Relaxed point defects in LiTaS2 (P63/mmc)

Each is one defect in a periodic cell, named by the atoms that it adds and removes. Nearby atoms may have rearranged, and its site needn't be the most stable one. Unless it was free, the lattice is the bulk crystal's, which may come from another functional.

One Li vacancy (Li37S76Ta38, charge -1), relaxed in r2SCAN:
151
Lattice="-3.3481 -5.799 12.9141 -11.7182 -8.6985 0 1.674 -14.4975 0" pbc="T T T"
Li -8.407 -20.362 -0.001
Li -6.7 -17.404 -0.001
Li -8.375 -14.49 -0.001
Li -5.014 -14.497 -0.001
Li -1.599 -14.497 -0.001
Li 0.038 -11.664 -0.001
Li -3.339 -11.603 0.001
Li -8.446 -8.697 -0.001
Li -5.031 -8.699 0
Li -1.67 -8.705 0
Li -6.705 -5.803 0.001
Li -3.344 -5.791 0
Li 0 -5.788 0.001
Li -1.636 -2.834 -0.001
S -6.696 -15.464 1.649
S -10.043 -21.276 1.67
S -8.372 -18.369 1.653
S -5.022 -18.364 1.651
S -10.044 -15.464 1.651
S -3.341 -15.463 1.652
S 0.014 -15.456 1.67
S -11.717 -12.557 1.661
S -8.373 -12.559 1.652
S -5.021 -12.564 1.651
S -1.667 -12.568 1.661
S -10.056 -9.657 1.67
S -6.702 -9.663 1.653
S -3.348 -9.666 1.651
S 0.003 -9.671 1.653
S -8.376 -6.768 1.661
S -5.023 -6.764 1.651
S -1.672 -6.765 1.651
S -3.343 -3.86 1.653
Ta -10.043 -23.195 3.232
Ta -8.378 -20.296 3.233
Ta -10.044 -17.395 3.227
Ta -6.698 -17.396 3.224
Ta -3.349 -17.397 3.227
Ta -11.717 -14.496 3.227
Ta -8.369 -14.495 3.224
Ta -5.021 -14.498 3.224
Ta -1.669 -14.504 3.233
Ta -10.04 -11.589 3.233
Ta -6.695 -11.598 3.226
Ta -3.348 -11.598 3.227
Ta 0.009 -11.598 3.233
Ta -8.374 -8.705 3.233
Ta -5.023 -8.699 3.225
Ta -1.673 -8.698 3.225
Ta -6.696 -5.798 3.227
Ta -3.348 -5.797 3.225
Ta -1.677 -2.891 3.233
S -10.043 -21.262 4.814
S -6.695 -21.262 4.803
S -11.717 -18.361 4.802
S -8.37 -18.36 4.802
S -5.023 -18.362 4.799
S -10.042 -15.463 4.799
S -6.696 -15.464 4.797
S -3.35 -15.466 4.801
S 0.001 -15.464 4.813
S -11.716 -12.565 4.804
S -8.366 -12.566 4.801
S -5.021 -12.566 4.799
S -1.674 -12.565 4.803
S -10.042 -9.665 4.814
S -6.693 -9.667 4.802
S -3.348 -9.665 4.799
S -5.021 -6.766 4.798
S -1.673 -6.766 4.798
S -3.35 -3.867 4.801
Li -10.044 -23.195 6.461
Li -11.719 -20.296 6.458
Li -8.37 -20.295 6.458
Li -5.024 -20.297 6.455
Li -10.044 -17.395 6.457
Li -6.698 -17.395 6.456
Li -3.35 -17.396 6.455
Li -11.716 -14.498 6.455
Li -8.369 -14.497 6.456
Li -5.024 -14.498 6.456
Li -1.676 -14.497 6.458
Li -10.042 -11.599 6.458
Li -6.695 -11.599 6.457
Li -3.348 -11.599 6.456
Li -8.368 -8.698 6.458
Li -5.023 -8.7 6.455
Li -1.673 -8.699 6.455
Li -3.348 -5.799 6.452
Li -1.674 -2.899 6.456
S -10.043 -25.128 8.112
S -11.719 -22.228 8.115
S -8.372 -22.228 8.115
S -10.045 -19.329 8.114
S -6.7 -19.327 8.111
S -3.35 -19.33 8.099
S -11.718 -16.429 8.11
S -8.371 -16.428 8.114
S -5.027 -16.429 8.111
S -1.676 -16.429 8.109
S -13.393 -13.531 8.1
S -10.042 -13.529 8.112
S -6.697 -13.531 8.116
S -3.351 -13.532 8.114
S -8.369 -10.632 8.114
S -5.022 -10.635 8.111
S -1.675 -10.634 8.111
S -6.698 -7.733 8.11
S -3.349 -7.732 8.099
Ta -11.715 -26.103 9.68
Ta -10.045 -23.197 9.688
Ta -11.72 -20.296 9.688
Ta -8.37 -20.295 9.688
Ta -5.018 -20.29 9.68
Ta -13.401 -17.396 9.68
Ta -10.045 -17.396 9.686
Ta -6.698 -17.397 9.686
Ta -3.353 -17.405 9.68
Ta -11.724 -14.49 9.68
Ta -8.372 -14.496 9.689
Ta -5.023 -14.5 9.689
Ta -1.675 -14.498 9.686
Ta -10.044 -11.598 9.686
Ta -6.695 -11.598 9.689
Ta -3.348 -11.599 9.686
Ta -8.37 -8.699 9.686
Ta -5.014 -8.698 9.68
Ta -3.349 -5.799 9.681
S -3.337 -19.337 11.243
S -13.406 -13.538 11.243
S -3.349 -7.718 11.243
S -10.049 -25.134 11.26
S -11.72 -22.23 11.261
S -8.37 -22.23 11.261
S -5.017 -22.226 11.252
S -13.395 -19.324 11.26
S -10.045 -19.328 11.261
S -6.69 -19.331 11.26
S -11.725 -16.427 11.252
S -8.372 -16.431 11.262
S -5.019 -16.436 11.261
S -1.675 -16.438 11.252
S -10.051 -13.531 11.261
S -6.697 -13.531 11.264
S -3.348 -13.531 11.262
S -8.371 -10.631 11.262
S -5.02 -10.626 11.26
Li -13.393 -23.206 12.912
Li -6.687 -23.191 12.912
Li -10.053 -17.391 12.912
Li -13.431 -17.331 12.912
